Relaxed surfaces of Fe13Ga3 (Pm-3m)

Miller indices refer to the conventional cell with roughly a = 5.8 Å. A slab's termination, or an adsorbate's site, needn't be the most stable one. Unless it was free, the lattice is the bulk crystal's, which may come from another functional.

A (100) slab (26 Fe and 6 Ga atoms, net moment 64 μB), relaxed in RPBE with the first 20 atoms held:
32
Lattice="5.8381 0 0 0 5.8381 0 0 0 24.3214" pbc="T T F"
Fe 1.33 1.33 5.791
Fe 4.508 1.33 5.791
Fe 1.33 4.508 5.791
Fe 4.508 4.508 5.791
Fe 2.919 0 7.226
Fe 0 2.919 7.226
Ga 2.919 2.919 7.158
Fe 0 0 7.279
Fe 1.424 1.424 8.669
Fe 4.414 1.424 8.669
Fe 1.424 4.414 8.669
Fe 4.414 4.414 8.669
Fe 0 0 10.163
Ga 2.919 0 10.163
Ga 0 2.919 10.163
Fe 2.919 2.919 10.163
Fe 1.424 1.424 11.658
Fe 4.414 1.424 11.658
Fe 1.424 4.414 11.658
Fe 4.414 4.414 11.658
Fe 0 0 13.054
Fe 2.919 0 13.054
Fe 0 2.919 13.054
Ga 2.919 2.919 13.07
Fe 1.432 1.432 14.519
Fe 4.406 1.432 14.519
Fe 1.432 4.406 14.519
Fe 4.406 4.406 14.519
Fe 2.919 2.919 15.836
Fe 0 0 15.86
Ga 2.919 0 15.92
Ga 0 2.919 15.92

A (100) slab with N added as an adsorbate (26 Fe, 6 Ga and 1 N atoms, net moment 63.1 μB), relaxed in RPBE with the first 20 atoms held:
33
Lattice="5.8381 0 0 0 5.8381 0 0 0 24.3214" pbc="T T F"
Fe 0 0 5.938
Ga 2.919 0 5.877
Ga 0 2.919 5.877
Fe 2.919 2.919 5.961
Fe 1.434 1.434 7.28
Fe 4.404 1.434 7.28
Fe 1.434 4.404 7.28
Fe 4.404 4.404 7.28
Fe 0 0 8.739
Fe 2.919 0 8.739
Fe 0 2.919 8.739
Ga 2.919 2.919 8.739
Fe 1.424 1.424 10.163
Fe 4.414 1.424 10.163
Fe 1.424 4.414 10.163
Fe 4.414 4.414 10.163
Fe 0 0 11.658
Ga 2.919 0 11.658
Ga 0 2.919 11.658
Fe 2.919 2.919 11.658
Fe 1.455 1.455 13.152
Fe 4.383 1.455 13.152
Fe 1.455 4.383 13.152
Fe 4.383 4.383 13.152
Fe 0 0 14.452
Fe 2.919 0 14.597
Fe 0 2.919 14.597
Ga 2.919 2.919 14.717
Fe 1.336 1.336 16.031
Fe 4.502 1.336 16.031
Fe 1.336 4.502 16.031
Fe 4.502 4.502 16.031
N 0 0 16.491

A (100) slab (26 Fe and 6 Ga atoms, net moment 64.5 μB), relaxed in RPBE with the first 20 atoms held:
32
Lattice="5.8381 0 0 0 5.8381 0 0 0 24.3214" pbc="T T F"
Fe 0 0 5.938
Ga 2.919 0 5.877
Ga 0 2.919 5.877
Fe 2.919 2.919 5.961
Fe 1.434 1.434 7.28
Fe 4.404 1.434 7.28
Fe 1.434 4.404 7.28
Fe 4.404 4.404 7.28
Fe 0 0 8.739
Fe 2.919 0 8.739
Fe 0 2.919 8.739
Ga 2.919 2.919 8.739
Fe 1.424 1.424 10.163
Fe 4.414 1.424 10.163
Fe 1.424 4.414 10.163
Fe 4.414 4.414 10.163
Fe 0 0 11.658
Ga 2.919 0 11.658
Ga 0 2.919 11.658
Fe 2.919 2.919 11.658
Fe 1.461 1.461 13.153
Fe 4.377 1.461 13.153
Fe 1.461 4.377 13.153
Fe 4.377 4.377 13.153
Fe 0 0 14.506
Fe 2.919 0 14.596
Fe 0 2.919 14.596
Ga 2.919 2.919 14.731
Fe 1.313 1.313 16.032
Fe 4.525 1.313 16.032
Fe 1.313 4.525 16.032
Fe 4.525 4.525 16.032
